Relaxed structures from a DFT study of interstitial H near the interface of amorphous HfO2 on amorphous SiO2

They can include metastable forms and reference structures, such as a clean host or a free molecule. Learned potentials proposed many of the starting structures, and made any amorphous part.

A periodic cell (HHf40O150Si35, charge +1), relaxed in HSE06:
226
Lattice="11 0 0 0 11 0 0 0 24.3671" pbc="T T T"
O 7.027 3.632 0.102
Hf 8.023 7.343 0.123
Si 8.032 2.345 0.182
Hf 3.251 10.706 0.275
O 0.8 8.604 0.477
O 1.17 3.272 0.57
O 7.087 1.196 0.912
Hf 4.332 7.56 0.929
O 9.336 2.802 1.074
Hf 10.601 4.66 1.131
Hf 10.795 10.197 1.231
O 8.719 5.737 1.344
O 6.246 8.022 1.258
O 1.533 0.224 1.357
O 9.045 8.664 1.431
Hf 7.334 10.066 1.513
O 3.946 0.827 1.888
O 3.403 9.232 1.905
O 9.154 0.151 1.993
Hf 2.241 2.129 2.074
O 0.571 5.951 2.346
O 4.217 3.285 2.399
O 3.41 6.664 2.49
Hf 5.691 1.886 2.596
O 7.421 2.917 2.931
O 5.856 10.764 2.88
Hf 7.836 4.899 3.018
O 0.227 9.064 2.975
O 0.305 1.752 3.062
Hf 9.314 1.903 3.109
O 9.812 4.157 3.221
O 1.856 3.739 3.348
Hf 1.681 7.626 3.274
O 7.655 9.232 3.364
O 5.892 5.406 3.476
Hf 9.385 8.267 3.506
Hf 3.697 10.46 3.52
Hf 3.829 4.908 3.573
O 2.617 1.092 3.986
O 8.247 6.63 4.051
Hf 0.354 5.044 4.344
O 8.281 0.602 4.387
O 2.758 8.799 4.51
O 5.45 1.659 4.557
O 2.191 6.031 4.648
O 10.915 7.106 4.568
Hf 6.692 10.2 4.839
Hf 1.135 2.037 5.021
O 9.983 2.388 5.232
O 4.698 10.234 5.205
O 3.905 3.907 5.34
O 7.58 4.432 5.303
Hf 6.556 6.304 5.353
O 6.164 8.265 5.363
O 9.332 8.977 5.443
O 4.551 6.325 5.641
O 0.321 0.224 5.665
O 1.269 3.922 5.796
Hf 9.251 0.403 6.135
O 10.129 5.295 6.088
Hf 4.467 2.142 6.208
Hf 4.182 8.411 6.165
Hf 9.918 7.305 6.442
Hf 8.937 3.683 6.504
O 2.453 1.685 6.649
Hf 2.784 5.23 6.584
O 7.377 10.656 6.698
O 7.924 6.696 6.97
O 8.381 1.872 7.186
O 0.581 8.106 7.233
O 2.912 9.807 7.233
Hf 0.974 10.12 7.169
O 4.937 0.581 7.483
O 5.887 2.887 7.467
O 3.207 7.057 7.524
O 9.969 10.383 7.784
O 5.131 8.764 7.93
O 3.388 3.771 7.987
O 1.25 5.553 8.001
O 0.05 3.012 8.082
Hf 6.794 0.98 8.212
Hf 1.864 2.272 8.544
O 8.69 4.233 8.506
O 5.691 5.673 8.467
O 1.151 0.366 8.747
Hf 7.746 6.087 8.886
Hf 4.035 10.441 8.925
O 9.739 6.59 9.033
Hf 1.742 7.371 8.955
Hf 5.08 3.858 9.125
Hf 10.816 4.659 9.183
Hf 4.829 7.435 9.377
O 3.534 1.478 9.521
O 8.5 0.981 9.621
O 3.162 8.702 9.613
O 6.072 10.512 9.589
O 0.438 8.882 9.736
O 6.899 7.615 9.813
Hf 10.236 10.715 9.758
O 6.186 2.291 9.918
O 3.346 6.179 10.049
O 1.42 3.57 10.309
Hf 8.151 2.772 10.505
O 7.033 4.676 10.471
O 0.831 6.163 10.505
O 9.052 9.271 10.648
O 9.879 3.781 10.863
Hf 10.326 7.61 10.893
O 4.06 3.79 10.972
Hf 7.048 9.396 10.963
O 10.855 1.022 11.06
H 6.908 5.054 11.347
O 5.079 8.434 11.28
O 3.875 10.715 11.313
Hf 4.14 1.778 11.48
Hf 2.523 5.113 11.505
O 8.83 6.615 11.836
Hf 0.265 2.699 11.912
Si 4.142 9.399 12.214
O 7.309 10.875 12.189
O 2.367 2.002 12.408
O 8.019 2.362 12.383
O 0.304 7.781 12.562
O 5.529 1.708 12.84
O 7.194 8.221 12.949
Si 7.058 1.214 13.033
O 0.97 4.413 13.03
O 2.873 8.76 12.984
O 3.441 5.919 13.074
Si 8.308 7.048 13.282
O 5.159 9.789 13.445
O 0.281 1.963 13.783
Si 1.796 1.475 13.886
O 1.912 10.902 13.943
O 7.627 5.827 14.079
Si 10.998 7.604 14.124
Si 6.13 8.709 14.141
O 9.386 7.765 14.25
Si 2.225 9.397 14.346
O 9.618 4.222 14.351
Si 4.3 6.074 14.425
O 5.331 7.348 14.42
Si 0.212 4.615 14.498
O 7.439 0.954 14.575
O 5.044 4.641 14.639
O 0.401 6.191 14.758
O 0.867 8.724 14.874
O 2.766 2.145 14.955
Si 8.332 4.822 15.153
O 7.057 9.412 15.26
O 3.277 9.348 15.561
O 7.198 3.819 15.746
Si 7.676 10.87 15.731
O 3.505 6.33 15.827
O 0.692 3.907 15.864
Si 5.586 3.907 15.986
O 9.229 10.918 16.212
O 4.945 2.442 16.262
Si 3.402 2.001 16.432
O 8.932 5.654 16.393
O 0.33 1.439 16.838
O 3.139 0.526 16.994
O 6.857 0.271 17.052
Si 0.91 2.948 17.144
Si 3.359 9.944 17.055
O 5.056 4.776 17.259
Si 4.274 6.206 17.257
Si 10.034 0.645 17.426
O 2.51 2.94 17.399
O 5.484 7.26 17.455
O 4.82 9.756 17.628
Si 8.946 5.739 17.996
O 2.397 9.113 18.041
O 9.175 1.772 18.234
Si 6.18 10.351 18.171
O 3.209 6.546 18.419
O 0.189 3.43 18.512
O 10.291 6.479 18.47
O 8.738 4.287 18.646
O 7.743 6.583 18.558
O 7.043 9.046 18.573
O 10.403 10.546 18.557
Si 6.497 7.528 18.683
Si 9.696 3.076 19.048
Si 2.626 7.908 19.106
O 5.965 0.246 19.478
O 1.231 7.566 19.758
Si 10.69 7.195 19.855
O 5.851 7.168 20.118
Si 9.91 10.173 20.058
O 9.88 8.566 20.172
O 3.604 8.412 20.31
O 8.445 10.761 20.392
Si 7.024 0.472 20.66
O 9.64 2.883 20.665
O 7.191 2.058 20.818
O 10.444 6.148 21.075
O 10.946 10.85 21.117
Si 4.689 7.555 21.159
Si 8.338 2.838 21.63
O 3.925 6.253 21.742
O 7.777 4.295 22.03
O 6.355 10.898 21.998
O 5.399 8.445 22.332
O 1.028 7.495 22.531
Si 0.439 0.283 22.581
O 0.989 1.824 22.598
Si 10.657 6.572 22.624
O 5.182 4.183 22.708
O 2.589 4.068 22.799
Si 3.862 5.107 22.9
O 1.744 10.245 22.948
O 8.568 2.041 23.042
Si 6.107 9.723 23.035
O 9.412 7.432 23.136
Si 6.668 4.586 23.18
Si 1.935 2.776 23.53
Si 1.619 8.621 23.48
O 6.746 6.114 23.612
O 10.822 5.354 23.683
O 7.477 9.344 23.831
O 10.429 10.937 23.763
O 3.188 8.565 23.867
O 3.022 1.767 24.194
O 3.915 5.881 24.313
O 5.194 10.297 24.253

A periodic cell (HHf40O150Si35, net moment 1 μB), relaxed in HSE06:
226
Lattice="11 0 0 0 11 0 0 0 24.3671" pbc="T T T"
O 7.003 3.678 0.066
Hf 8.027 7.348 0.136
Si 7.96 2.368 0.178
Hf 3.292 10.767 0.226
O 0.726 8.742 0.496
O 1.161 3.255 0.553
O 7 1.263 0.942
Hf 4.311 7.613 0.884
O 9.279 2.803 1.056
Hf 10.577 4.637 1.143
O 6.228 8.015 1.193
O 1.61 0.257 1.257
Hf 10.793 10.38 1.332
O 9.018 8.713 1.39
O 8.709 5.84 1.5
Hf 7.253 10.079 1.481
O 3.967 0.895 1.868
O 3.426 9.285 1.886
O 9.003 0.142 1.966
Hf 2.198 2.09 2.057
O 0.653 5.869 2.281
O 4.188 3.398 2.502
O 3.455 6.715 2.469
Hf 5.647 1.961 2.669
O 0.163 1.426 2.909
O 5.828 10.779 2.924
O 7.37 3.022 2.986
O 0.21 9.12 2.959
Hf 9.234 1.887 3.088
O 9.823 4.123 3.21
Hf 7.908 4.979 3.248
Hf 1.661 7.647 3.244
O 7.535 9.118 3.292
O 1.535 3.464 3.393
Hf 9.345 8.284 3.403
Hf 3.736 10.461 3.513
Hf 4.035 5.091 3.66
O 5.995 5.52 3.667
O 2.533 1 3.909
Hf 0.408 4.99 4.308
O 8.381 6.677 4.341
O 8.184 0.591 4.352
O 10.949 7.118 4.399
O 2.77 8.767 4.493
O 5.324 1.658 4.593
O 2.214 5.979 4.582
Hf 6.688 10.088 4.84
Hf 1.116 1.979 4.976
O 10.004 2.327 5.155
O 4.697 10.167 5.239
O 3.922 3.888 5.302
O 9.276 9.1 5.293
O 7.674 4.446 5.452
O 6.166 8.176 5.499
O 4.473 6.319 5.585
O 0.288 0.175 5.691
O 1.305 3.867 5.798
Hf 6.554 6.223 5.763
O 10.205 5.307 5.994
Hf 9.212 0.348 6.069
Hf 9.858 7.316 6.202
Hf 4.162 8.379 6.195
Hf 4.448 2.167 6.303
O 2.429 1.603 6.606
Hf 9.127 3.634 6.572
Hf 2.797 5.165 6.558
O 7.31 10.669 6.679
O 8.098 6.824 7.07
O 0.472 8.127 7.096
O 8.418 1.847 7.152
Hf 0.84 10.171 7.282
O 5.954 2.85 7.501
O 2.754 9.624 7.463
O 4.878 0.565 7.574
O 3.3 6.95 7.59
O 9.821 10.352 7.781
O 3.466 3.686 7.876
O 1.26 5.597 7.924
O 0.074 3.103 8.011
O 5.905 5.79 8.004
O 5.095 8.741 7.963
Hf 6.798 0.974 8.208
Hf 1.899 2.296 8.488
O 8.876 4.315 8.456
O 0.86 0.551 8.745
Hf 1.684 7.504 8.712
Hf 7.834 6.075 8.963
Hf 4.099 10.328 9.021
Hf 5.221 3.947 9.135
Hf 10.904 4.702 9.192
O 9.847 6.565 9.217
Hf 4.866 7.291 9.374
O 3.297 1.253 9.519
O 8.455 1.143 9.625
O 0.449 9.006 9.605
O 6.184 10.453 9.553
O 3.197 8.429 9.742
O 6.889 7.584 9.827
Hf 10.11 10.851 9.772
O 6.007 2.238 10.024
O 6.939 4.619 10.145
O 3.989 5.578 10.124
O 1.512 3.584 10.271
O 1.125 6.314 10.379
Hf 8.049 2.923 10.559
O 9.093 9.286 10.671
O 9.917 3.751 10.84
Hf 10.449 7.686 10.869
Hf 7.07 9.351 10.977
O 4.06 10.693 11.236
O 10.704 0.967 11.26
O 5.112 8.393 11.326
Hf 4.145 1.835 11.367
Hf 2.564 5.311 11.651
Hf 0.373 2.691 11.797
O 8.921 6.659 11.756
O 3.871 3.785 12.171
Si 4.21 9.428 12.225
O 7.319 10.871 12.177
O 2.264 1.681 12.357
O 7.873 2.431 12.4
O 0.475 7.552 12.541
O 5.445 1.617 12.843
O 1.041 4.443 12.901
O 2.815 9.045 12.937
Si 6.992 1.204 13.014
H 4.291 3.893 13.043
O 7.261 8.195 12.961
O 3.41 6.261 13.166
Si 8.386 7.01 13.216
O 5.216 9.749 13.483
Si 1.722 1.425 13.887
O 0.376 2.347 13.867
O 7.694 5.796 14.011
Si 0.099 7.364 14.095
O 1.346 10.888 14.099
O 9.501 7.68 14.174
Si 6.239 8.716 14.164
Si 2.076 9.474 14.326
O 9.59 4.082 14.353
Si 0.23 4.308 14.432
Si 4.302 6.228 14.504
O 7.439 0.966 14.558
O 4.931 4.707 14.619
O 5.449 7.379 14.574
O 0.381 5.931 14.716
O 2.812 1.915 14.945
O 0.971 8.461 14.882
Si 8.358 4.802 15.114
O 7.193 9.427 15.251
O 3.194 9.596 15.471
O 7.151 3.876 15.699
Si 7.772 10.902 15.702
O 0.677 3.838 15.931
Si 5.552 3.944 15.943
O 3.505 6.444 15.901
O 9.337 10.969 16.147
O 4.961 2.461 16.187
Si 3.445 1.963 16.433
O 8.944 5.637 16.368
O 0.44 1.376 16.921
Si 3.439 9.981 17.005
O 7.022 0.264 17.08
O 3.261 0.563 17.187
Si 0.966 2.91 17.2
O 5.019 4.777 17.236
Si 4.234 6.197 17.331
O 4.971 9.734 17.331
Si 10.088 0.629 17.432
O 2.577 2.962 17.359
O 5.42 7.241 17.619
Si 8.983 5.739 17.968
O 2.546 9.078 17.989
Si 6.235 10.311 18.094
O 9.23 1.776 18.209
O 3.138 6.474 18.484
O 7.737 6.525 18.538
O 10.298 6.526 18.466
O 0.272 3.367 18.595
O 8.833 4.287 18.63
O 7.058 9.008 18.584
O 10.368 10.512 18.571
Si 6.524 7.494 18.757
Si 9.745 3.055 19.064
Si 2.648 7.907 19.103
O 5.904 0.182 19.403
O 1.218 7.704 19.745
Si 10.697 7.234 19.86
Si 9.854 10.174 20.076
O 5.946 7.167 20.228
O 9.837 8.567 20.207
O 3.67 8.406 20.271
O 8.373 10.745 20.361
Si 6.94 0.438 20.607
O 9.588 2.833 20.669
O 7.116 2.023 20.774
O 10.504 6.168 21.072
Si 4.704 7.548 21.18
O 10.845 10.884 21.151
Si 8.261 2.798 21.604
O 3.888 6.257 21.701
O 6.259 10.852 21.937
O 7.719 4.271 21.965
O 5.34 8.426 22.399
Si 0.393 0.335 22.597
O 0.968 1.869 22.56
Si 10.649 6.584 22.637
O 1.013 7.517 22.597
O 5.15 4.215 22.688
O 2.55 4.109 22.781
Si 3.829 5.134 22.881
O 1.698 10.293 22.909
O 8.46 2.017 23.028
Si 6.107 9.708 23.03
Si 6.647 4.609 23.14
O 9.389 7.434 23.113
Si 1.927 2.795 23.501
Si 1.551 8.704 23.512
O 6.774 6.133 23.558
O 10.761 5.353 23.691
O 10.423 0.056 23.825
O 7.492 9.35 23.785
O 3.135 8.649 23.868
O 3.057 1.797 24.101
O 3.888 5.934 24.273
O 5.254 10.296 24.29

A periodic cell (HHf40O150Si35, charge -1), relaxed in HSE06:
226
Lattice="11 0 0 0 11 0 0 0 24.3671" pbc="T T T"
O 7.017 3.675 0.076
Si 7.978 2.364 0.199
Hf 8.037 7.345 0.166
Hf 3.334 10.773 0.215
O 1.224 3.269 0.55
O 0.819 8.775 0.591
O 7.009 1.248 0.916
Hf 4.334 7.606 0.889
O 9.293 2.792 1.079
Hf 10.581 4.597 1.151
O 6.246 8.009 1.216
O 1.676 0.288 1.27
O 9.01 8.706 1.408
Hf 10.844 10.46 1.426
O 8.715 5.8 1.472
Hf 7.257 10.079 1.48
O 4.004 0.904 1.855
O 3.486 9.301 1.856
O 8.992 0.137 1.993
Hf 2.256 2.125 2.065
O 0.628 5.867 2.266
O 3.433 6.711 2.445
O 4.137 3.386 2.511
Hf 5.641 1.965 2.693
O 0.137 1.36 2.864
O 5.855 10.812 2.922
O 7.372 3.001 2.971
O 0.196 9.142 2.994
Hf 9.222 1.87 3.122
O 9.804 4.104 3.212
Hf 7.889 4.971 3.219
Hf 1.631 7.636 3.204
O 7.53 9.138 3.307
O 1.474 3.447 3.381
Hf 9.329 8.295 3.416
Hf 3.738 10.471 3.488
O 5.974 5.501 3.609
Hf 4.004 5.107 3.685
O 2.543 1.026 3.909
Hf 0.366 4.997 4.292
O 8.361 6.667 4.287
O 8.186 0.592 4.399
O 10.934 7.119 4.387
O 2.746 8.774 4.433
O 5.298 1.69 4.602
O 2.179 5.98 4.551
Hf 6.692 10.097 4.862
Hf 1.104 1.986 4.978
O 9.971 2.304 5.165
O 4.708 10.146 5.175
O 3.814 3.88 5.297
O 9.296 9.081 5.312
O 7.634 4.432 5.408
O 4.476 6.281 5.53
O 6.169 8.17 5.481
O 0.263 0.168 5.569
Hf 6.538 6.222 5.726
O 1.217 3.886 5.787
O 10.15 5.296 5.956
Hf 9.197 0.36 6.14
Hf 4.145 8.355 6.138
Hf 9.876 7.302 6.203
Hf 4.386 2.185 6.318
O 2.354 1.643 6.626
Hf 9.063 3.621 6.553
Hf 2.687 5.137 6.576
O 7.326 10.666 6.703
O 8.084 6.878 7.015
Hf 0.94 10.049 7.022
O 0.509 8.032 7.13
O 2.87 9.708 7.155
O 8.441 1.83 7.314
O 3.093 7.01 7.393
O 4.895 0.562 7.475
O 5.861 2.928 7.476
O 10.005 10.284 7.702
O 3.355 3.687 7.918
O 5.851 5.842 7.934
O 5.062 8.779 7.938
O 10.976 2.979 8.014
O 1.173 5.47 8.01
Hf 6.737 0.984 8.277
O 8.801 4.425 8.323
O 1.213 0.212 8.647
Hf 1.753 2.176 8.593
Hf 1.674 7.315 8.839
Hf 7.816 6.155 8.895
Hf 3.866 10.386 8.884
Hf 5.132 4.081 9.064
Hf 10.735 4.585 9.242
O 9.781 6.503 9.326
Hf 4.899 7.431 9.403
O 8.203 0.007 9.501
O 3.436 1.372 9.488
O 3.156 8.517 9.613
O 6.994 7.796 9.676
O 0.462 8.775 9.678
Hf 10.233 10.51 9.692
O 5.748 10.759 9.742
O 6.22 2.425 9.911
O 3.713 5.829 9.873
O 6.716 4.958 10.166
O 1.218 3.454 10.33
O 1.064 6.129 10.514
O 10.806 1.07 10.723
Hf 7.234 9.607 10.681
O 4.079 3.595 10.824
O 9.489 3.873 10.831
O 9.246 9.133 10.861
Hf 10.456 7.519 11.043
O 5.175 8.447 11.219
Hf 4.443 1.609 11.256
Hf 7.521 3.425 11.26
O 3.751 10.625 11.329
Hf 2.562 4.871 11.384
Hf 10.695 2.566 11.936
O 9.096 6.509 12.139
Si 4.216 9.347 12.181
O 7.521 10.694 12.283
O 6.186 1.937 12.425
O 2.902 1.957 12.457
O 8.684 2.069 12.453
O 0.528 7.839 12.631
H 7.03 4.388 12.701
O 0.823 4.218 12.928
Si 7.472 1.098 12.994
O 3.407 5.762 12.953
O 7.31 8.162 12.981
O 3.055 8.613 13.05
O 5.25 9.809 13.38
O 0.462 1.664 13.52
Si 8.461 7.123 13.467
Si 2.03 1.408 13.702
O 2.203 10.836 13.932
Si 6.177 8.662 14.048
Si 0.153 7.63 14.166
O 9.559 4.153 14.286
Si 4.279 6.04 14.279
O 5.294 7.322 14.261
O 9.569 7.942 14.344
Si 0.168 4.558 14.399
Si 2.441 9.334 14.379
O 7.777 6.057 14.472
O 7.502 0.917 14.589
O 5.042 4.634 14.585
O 0.402 6.123 14.675
O 2.671 2.167 14.966
O 1.104 8.649 14.972
Si 8.38 4.776 15.239
O 7.021 9.354 15.263
O 3.478 9.333 15.627
O 3.445 6.33 15.666
Si 7.609 10.805 15.746
O 0.63 3.822 15.761
O 7.165 3.836 15.785
Si 5.545 3.945 15.958
O 4.868 2.502 16.277
Si 3.325 2.03 16.414
O 9.119 10.857 16.354
O 9.202 5.275 16.535
O 0.217 1.43 16.864
O 6.673 0.256 16.973
O 3.101 0.543 16.973
Si 0.814 2.944 17.093
Si 4.168 6.265 17.117
Si 3.339 9.97 17.098
O 5.002 4.869 17.193
O 2.407 2.936 17.402
O 5.306 7.393 17.352
Si 9.944 0.653 17.503
O 4.678 9.829 17.929
Si 8.901 5.687 18.05
O 2.283 9.127 17.988
O 7.579 6.546 18.136
Si 6.128 10.384 18.197
O 9.079 1.809 18.279
O 3.075 6.557 18.273
O 0.069 3.492 18.436
Si 6.419 7.548 18.512
O 7.015 9.058 18.489
O 10.133 6.562 18.581
O 10.364 10.604 18.663
O 8.647 4.352 18.916
Si 2.561 7.91 19.028
Si 9.637 3.102 19.098
O 6.036 0.321 19.48
O 1.2 7.572 19.758
Si 10.66 7.23 19.936
O 5.869 7.159 19.988
O 3.598 8.378 20.197
Si 9.897 10.21 20.163
O 9.883 8.606 20.29
O 8.422 10.761 20.491
Si 7.027 0.525 20.708
O 9.684 2.837 20.71
O 7.206 2.108 20.845
Si 4.708 7.559 21.045
O 10.484 6.163 21.142
O 10.909 10.9 21.218
Si 8.371 2.855 21.666
O 3.959 6.261 21.65
O 7.836 4.327 22.036
O 6.301 10.955 22.018
O 5.405 8.482 22.204
O 1.01 1.882 22.59
O 5.214 4.224 22.647
Si 0.44 0.351 22.665
Si 10.666 6.581 22.696
O 1.019 7.528 22.66
O 2.611 4.117 22.756
Si 3.892 5.148 22.84
Si 6.134 9.703 22.991
O 1.737 10.299 22.965
O 8.545 2.04 23.066
Si 6.691 4.626 23.156
O 9.418 7.441 23.17
Si 1.994 2.812 23.501
O 6.768 6.153 23.571
Si 1.587 8.704 23.572
O 10.784 5.327 23.711
O 3.185 8.625 23.846
O 7.5 9.318 23.764
O 10.47 0.07 23.89
O 3.127 1.805 24.075
O 3.936 5.94 24.236
O 5.271 10.236 24.27

A periodic cell (Hf40O150Si35), relaxed in r2SCAN:
225
Lattice="11 0 0 0 11 0 0 0 24.3671" pbc="T T T"
O 7.028 3.672 0.092
Si 7.999 2.36 0.199
Hf 8.051 7.345 0.171
Hf 3.314 10.755 0.218
O 1.229 3.256 0.562
O 0.799 8.725 0.564
O 7.029 1.234 0.916
Hf 4.349 7.603 0.897
O 9.316 2.785 1.087
Hf 10.612 4.592 1.159
O 1.642 0.265 1.284
O 6.265 8.011 1.255
O 8.728 5.779 1.447
O 9.044 8.696 1.432
Hf 10.827 10.384 1.385
Hf 7.274 10.071 1.493
O 3.99 0.883 1.858
O 3.44 9.267 1.876
O 9.025 0.136 2.009
Hf 2.242 2.109 2.077
O 0.629 5.886 2.29
O 4.166 3.366 2.502
O 3.45 6.692 2.455
Hf 5.661 1.946 2.662
O 0.186 1.441 2.925
O 5.856 10.792 2.908
O 7.386 2.99 2.961
O 0.224 9.128 3.009
Hf 9.252 1.877 3.13
O 9.815 4.11 3.232
Hf 7.893 4.958 3.161
Hf 1.662 7.628 3.215
O 7.574 9.158 3.341
O 1.54 3.497 3.391
Hf 9.361 8.293 3.46
Hf 3.736 10.456 3.492
O 5.976 5.499 3.575
Hf 4.004 5.073 3.668
O 2.58 1.033 3.943
Hf 0.368 5.005 4.324
O 8.346 6.65 4.268
O 8.213 0.602 4.415
O 10.947 7.113 4.45
O 2.774 8.754 4.459
O 5.377 1.671 4.596
O 2.2 5.984 4.575
Hf 6.701 10.134 4.86
Hf 1.116 2.008 4.981
O 9.975 2.321 5.205
O 4.716 10.168 5.184
O 3.841 3.862 5.306
O 7.596 4.411 5.402
O 9.337 9.066 5.376
O 4.515 6.268 5.549
O 6.194 8.197 5.472
O 0.29 0.174 5.563
Hf 6.572 6.242 5.642
O 1.239 3.895 5.806
O 10.132 5.277 6
Hf 4.18 8.358 6.141
Hf 9.232 0.376 6.152
Hf 4.415 2.147 6.278
Hf 9.902 7.292 6.273
O 2.381 1.649 6.63
Hf 8.999 3.62 6.555
Hf 2.728 5.151 6.571
O 7.363 10.636 6.715
O 8.059 6.861 7.022
Hf 0.998 10.081 7.027
O 2.908 9.691 7.104
O 0.533 8.075 7.173
O 8.434 1.818 7.337
O 3.154 7.007 7.447
O 4.894 0.533 7.487
O 5.841 2.908 7.478
O 10.109 10.418 7.772
O 0.015 2.952 8.032
O 3.358 3.721 7.96
O 1.179 5.489 7.968
O 5.838 5.813 8.044
O 5.076 8.826 7.967
Hf 6.745 0.914 8.27
O 8.754 4.403 8.361
Hf 1.811 2.181 8.593
O 1.526 0.148 8.693
Hf 7.805 6.174 8.919
Hf 1.665 7.312 8.851
Hf 3.772 10.429 8.885
Hf 5.14 4.074 9.05
Hf 10.765 4.587 9.19
O 9.8 6.535 9.223
Hf 4.873 7.446 9.378
O 3.554 1.493 9.5
O 8.161 10.887 9.492
O 3.118 8.531 9.611
O 6.98 7.818 9.687
O 0.423 8.771 9.731
O 6.504 2.457 9.828
Hf 10.185 10.461 9.764
O 3.682 5.833 9.899
O 5.688 10.877 9.868
O 1.258 3.448 10.339
O 6.712 5.02 10.345
O 1.03 6.089 10.486
O 10.828 1.073 10.646
O 9.528 3.864 10.787
Hf 7.166 9.598 10.762
O 4.196 3.589 10.861
Hf 10.416 7.48 11.018
O 9.204 9.125 10.979
Hf 7.578 3.429 11.144
O 5.124 8.463 11.203
Hf 4.487 1.564 11.262
O 3.621 10.622 11.294
Hf 2.606 4.864 11.367
Hf 10.772 2.572 11.891
O 8.942 6.468 11.993
Si 4.122 9.351 12.144
O 7.423 10.845 12.272
O 2.947 1.931 12.444
O 6.278 2.214 12.439
O 8.747 2.145 12.465
O 0.49 7.676 12.615
O 0.815 4.2 12.945
O 3.401 5.774 12.948
O 7.263 8.224 12.927
Si 7.496 1.234 13.017
O 2.988 8.593 13.033
O 5.175 9.852 13.326
Si 8.367 7.09 13.352
O 0.48 1.612 13.459
Si 2.05 1.393 13.687
Si 6.123 8.725 14.014
O 2.247 10.834 13.969
O 5.271 7.367 14.238
Si 0.107 7.557 14.158
O 9.529 4.18 14.277
O 7.654 5.946 14.261
Si 4.269 6.068 14.277
O 9.499 7.815 14.275
Si 0.154 4.532 14.418
Si 2.393 9.306 14.38
O 7.478 1.014 14.606
O 5.069 4.67 14.562
O 0.417 6.089 14.739
O 2.653 2.214 14.932
O 1.006 8.665 14.912
Si 8.341 4.817 15.207
O 6.975 9.431 15.21
O 3.421 9.244 15.635
O 3.441 6.341 15.667
Si 7.576 10.865 15.741
O 0.565 3.757 15.771
O 7.162 3.85 15.783
Si 5.537 3.964 15.949
O 4.87 2.51 16.227
O 9.095 10.859 16.323
Si 3.328 2.033 16.372
O 9.117 5.459 16.457
O 3.127 0.526 16.88
O 0.233 1.365 16.882
O 6.648 0.298 16.982
Si 0.812 2.889 17.102
Si 4.177 6.292 17.121
Si 3.325 9.955 17.082
O 4.981 4.872 17.188
O 5.354 7.389 17.316
O 2.411 2.912 17.385
Si 9.932 0.609 17.501
O 4.675 9.813 17.902
Si 8.896 5.711 18.028
O 2.259 9.172 18.015
Si 6.112 10.402 18.199
O 9.073 1.771 18.277
O 3.101 6.617 18.285
O 7.595 6.57 18.253
O 0.079 3.449 18.442
Si 6.417 7.578 18.526
O 7.023 9.086 18.474
O 10.169 6.523 18.564
O 10.315 10.534 18.649
O 8.643 4.319 18.799
Si 9.627 3.08 19.074
Si 2.546 7.951 19.055
O 5.999 0.31 19.503
O 1.184 7.583 19.769
Si 10.649 7.205 19.935
O 5.818 7.208 19.986
O 3.559 8.425 20.246
Si 9.859 10.171 20.163
O 9.837 8.563 20.299
O 8.393 10.744 20.508
Si 7.002 0.522 20.727
O 9.663 2.858 20.691
O 7.192 2.108 20.849
O 10.474 6.128 21.137
Si 4.677 7.586 21.071
O 10.892 10.873 21.199
Si 8.361 2.862 21.662
O 3.941 6.272 21.667
O 7.827 4.336 22.043
O 6.283 10.972 22.055
O 5.403 8.482 22.237
Si 0.419 0.329 22.649
O 0.983 1.867 22.597
O 1.037 7.493 22.633
O 5.208 4.229 22.667
Si 10.675 6.554 22.689
O 2.602 4.108 22.764
Si 3.879 5.148 22.852
Si 6.129 9.708 23.02
O 1.724 10.281 22.961
O 8.56 2.044 23.062
Si 6.688 4.629 23.173
O 9.435 7.426 23.178
Si 1.984 2.795 23.499
O 6.762 6.16 23.598
Si 1.592 8.674 23.551
O 10.804 5.304 23.713
O 3.188 8.614 23.846
O 7.509 9.324 23.782
O 10.441 0.033 23.872
O 3.115 1.775 24.065
O 3.926 5.937 24.254
O 5.264 10.215 24.314
